Relaxed surfaces of ZnGa7Au4 (P-43m)

Miller indices refer to the conventional cell with roughly a = 6.1 Å. A slab's termination, or an adsorbate's site, needn't be the most stable one. Unless it was free, the lattice is the bulk crystal's, which may come from another functional.

A (111) slab (12 Au, 21 Ga and 3 Zn atoms), relaxed in r2SCAN with the first 12 atoms held:
36
Lattice="8.6116 0 0 4.3058 7.4579 0 0 0 23.0092" pbc="T T F"
Ga 2.153 1.243 10.626
Ga 6.459 1.243 10.626
Ga 4.306 4.972 10.626
Ga 8.612 4.972 10.626
Au 4.306 2.486 11.5
Au 8.612 2.481 11.506
Au 6.455 6.217 11.506
Au 10.768 6.217 11.506
Zn 0 0 12.384
Ga 4.306 0 12.384
Ga 2.153 3.729 12.384
Ga 6.459 3.729 12.384
Ga 0 0 7.061
Ga 4.306 0.01 7.238
Ga 2.161 3.724 7.238
Ga 6.45 3.724 7.238
Au 2.141 1.236 7.963
Au 6.471 1.236 7.963
Au 4.306 4.986 7.963
Au 8.612 4.972 7.976
Zn 4.306 2.486 8.826
Ga 8.612 2.482 8.828
Ga 6.455 6.217 8.828
Ga 10.768 6.217 8.828
Ga 4.306 2.486 14.19
Ga 8.612 2.452 14.224
Ga 6.43 6.232 14.224
Ga 10.794 6.232 14.224
Au 4.306 0.036 15.015
Au 2.184 3.711 15.015
Au 6.428 3.711 15.015
Au 0 0 15.104
Zn 8.612 4.972 15.387
Ga 2.168 1.251 15.847
Ga 6.444 1.251 15.847
Ga 4.306 4.955 15.847

A (221) slab (24 Au, 42 Ga and 6 Zn atoms), relaxed in r2SCAN with the first 28 atoms held:
72
Lattice="8.6116 0 0 4.3058 12.9175 0 0 0 26.3987" pbc="T T F"
Ga 0 0 11.17
Ga 4.306 0 11.17
Ga 2.153 6.459 11.17
Ga 6.459 6.459 11.17
Au 2.149 1.438 11.678
Au 6.463 1.438 11.678
Ga 4.306 2.871 12.184
Zn 8.612 2.871 12.184
Ga 6.459 9.329 12.184
Ga 10.765 9.329 12.184
Au 4.306 10.763 12.687
Au 8.612 10.761 12.695
Ga 4.306 5.741 13.199
Ga 8.612 5.741 13.199
Ga 6.459 12.2 13.199
Ga 10.765 12.2 13.199
Au 6.463 7.179 13.708
Au 10.761 7.179 13.708
Ga 2.153 2.153 14.214
Ga 6.459 2.153 14.214
Ga 4.306 8.612 14.214
Zn 8.612 8.612 14.214
Au 4.306 3.584 14.724
Au 8.612 3.587 14.717
Ga 2.153 5.023 15.229
Ga 6.459 5.023 15.229
Ga 4.306 11.482 15.229
Ga 8.612 11.482 15.229
Ga 8.607 1.549 7.324
Ga 4.3 1.627 7.391
Au 2.114 3.011 7.793
Au 6.487 3.008 7.789
Ga 8.605 4.539 8.014
Zn 4.304 4.411 8.17
Ga 6.453 10.764 8.322
Ga 10.77 10.762 8.319
Au 4.306 12.167 8.639
Au 8.612 12.2 8.624
Ga 8.613 7.094 8.911
Ga 2.147 0.684 9.117
Ga 6.464 0.684 9.118
Ga 4.305 7.148 9.062
Au 6.477 8.503 9.579
Au 10.741 8.502 9.576
Zn 4.3 9.937 10.133
Ga 8.61 9.973 10.111
Ga 6.497 3.648 10.276
Ga 2.12 3.651 10.277
Au 4.307 5.034 10.699
Au 8.612 5.055 10.717
Au 6.449 12.909 15.683
Au 10.768 12.906 15.685
Zn 4.301 1.358 16.085
Ga 8.606 1.369 16.163
Ga 6.492 7.943 16.332
Ga 10.753 7.945 16.337
Au 4.317 9.421 16.785
Au 8.622 9.414 16.83
Ga 4.318 4.183 17.341
Ga 8.625 4.16 17.328
Ga 6.459 10.793 17.414
Ga 10.782 10.79 17.425
Zn 4.318 6.998 17.72
Au 2.139 5.618 17.758
Au 6.497 5.614 17.758
Ga 8.622 7.091 18.09
Ga 2.172 0.37 18.371
Ga 6.468 0.369 18.371
Au 4.321 1.825 18.632
Au 8.623 1.822 18.686
Ga 2.165 3.288 19.037
Ga 6.473 3.293 19.047

A (110) slab (12 Au, 21 Ga and 3 Zn atoms), relaxed in r2SCAN with the first 12 atoms held:
36
Lattice="6.0893 0 0 0 8.6116 0 0 0 24.9885" pbc="T T F"
Ga 0 0 11.416
Ga 3.045 0 11.416
Au 4.57 2.157 11.416
Zn 0 4.306 11.416
Ga 3.045 4.306 11.416
Au 4.57 6.455 11.416
Au 1.52 0 13.573
Ga 0 2.153 13.569
Ga 3.045 2.153 13.569
Au 1.52 4.306 13.565
Ga 0 6.459 13.569
Ga 3.045 6.459 13.569
Ga 2.841 4.306 6.925
Ga 0.063 4.306 6.968
Ga 3.121 0 7.132
Au 4.477 2.264 7.176
Au 4.477 6.347 7.176
Zn 5.804 0 7.443
Au 1.545 0 9.228
Ga 0.012 2.184 9.252
Ga 2.988 2.176 9.303
Au 1.508 4.306 9.296
Ga 0.012 6.428 9.252
Ga 2.988 6.436 9.303
Ga 3.06 0 15.721
Zn 6.046 0 15.682
Au 4.551 2.159 15.721
Ga 6.069 4.306 15.727
Au 4.551 6.453 15.721
Ga 3.026 4.306 15.755
Au 1.509 0 17.818
Ga 6.068 2.131 17.895
Ga 3.037 2.164 17.943
Au 1.485 4.306 17.881
Ga 3.037 6.448 17.943
Ga 6.068 6.48 17.895

A (211) slab (20 Au, 35 Ga and 5 Zn atoms), relaxed in r2SCAN with the first 18 atoms held:
60
Lattice="8.6116 0 0 0 10.5471 0 0 0 26.6521" pbc="T T F"
Ga 2.153 0 12.082
Ga 6.459 0 12.082
Au 2.157 2.638 12.084
Au 6.455 2.638 12.084
Ga 2.153 5.274 12.082
Ga 6.459 5.274 12.082
Ga 0 3.516 13.325
Zn 4.306 3.516 13.325
Au 4.306 6.148 13.325
Au 0 6.154 13.32
Ga 0 8.789 13.325
Ga 4.306 8.789 13.325
Ga 2.153 1.758 14.568
Ga 6.459 1.758 14.568
Ga 2.153 7.031 14.568
Ga 6.459 7.031 14.568
Au 2.149 9.67 14.57
Au 6.463 9.67 14.57
Ga 6.48 1.991 7.214
Ga 2.211 1.564 7.479
Au 6.522 10.041 7.556
Ga 0.3 10.494 8.299
Zn 4.142 0.027 8.41
Au 0.071 2.695 8.366
Au 4.307 2.714 8.394
Ga 4.309 5.335 8.358
Ga 0.009 5.298 8.462
Ga 2.17 8.877 9.362
Au 2.155 6.291 9.523
Ga 6.487 3.525 9.61
Ga 2.177 3.63 9.634
Au 6.46 6.138 9.58
Ga 6.47 8.693 9.675
Ga 0.008 1.747 10.811
Zn 0.006 7.037 10.833
Ga 4.303 7.025 10.815
Au 4.282 9.644 10.848
Au 0.023 9.663 10.849
Ga 4.301 1.742 10.867
Zn 0.001 0.024 15.798
Ga 4.296 0.085 15.762
Au 0.031 2.63 15.817
Au 4.261 2.67 15.8
Ga 0.013 5.253 15.819
Ga 4.296 5.267 15.85
Ga 6.443 3.62 16.945
Au 6.49 6.18 17.045
Ga 2.155 8.74 17.048
Au 2.131 6.052 17.096
Ga 6.472 8.821 17.078
Ga 2.142 3.468 17.356
Zn 4.302 7.224 17.863
Ga 0.004 7.022 18.217
Au 4.285 9.798 18.214
Ga 0.195 1.814 18.349
Au 0.045 9.632 18.28
Ga 4.049 1.974 18.451
Au 6.455 2.362 19.121
Ga 2.147 0.268 19.194
Ga 6.474 10.401 19.436
